Relaxed crystal structures

Fe3Ni3Pt2 (Fmmm), relaxed in r2SCAN:
{"group": "Fmmm", "cell": {"a": 7.353, "b": 7.354, "c": 7.366}, "sites": [["Fe", "4a", 0, 0, 0], ["Ni", "4b", 0, 0, 0.5], ["Pt", "8c", 0, 0.25, 0.25], ["Fe", "8d", 0.25, 0, 0.25], ["Ni", "8e", 0.25, 0.25, 0]]}

FePt (R-3m), relaxed in r2SCAN:
{"group": "R-3m", "cell": {"a": 2.724, "c": 13.042}, "sites": [["Fe", "3a", 0, 0, 0], ["Pt", "3b", 0, 0, 0.5]]}

Fe7Pt6 (R-3m), relaxed in r2SCAN:
{"group": "R-3m", "cell": {"a": 4.832, "c": 26.088}, "sites": [["Fe", "3a", 0, 0, 0], ["Fe", "18h", 0.1659, 0.8341, 0.7439], ["Pt", "6c", 0, 0, 0.1673], ["Pt", "6c", 0, 0, 0.3458], ["Pt", "6c", 0, 0, 0.4513]]}
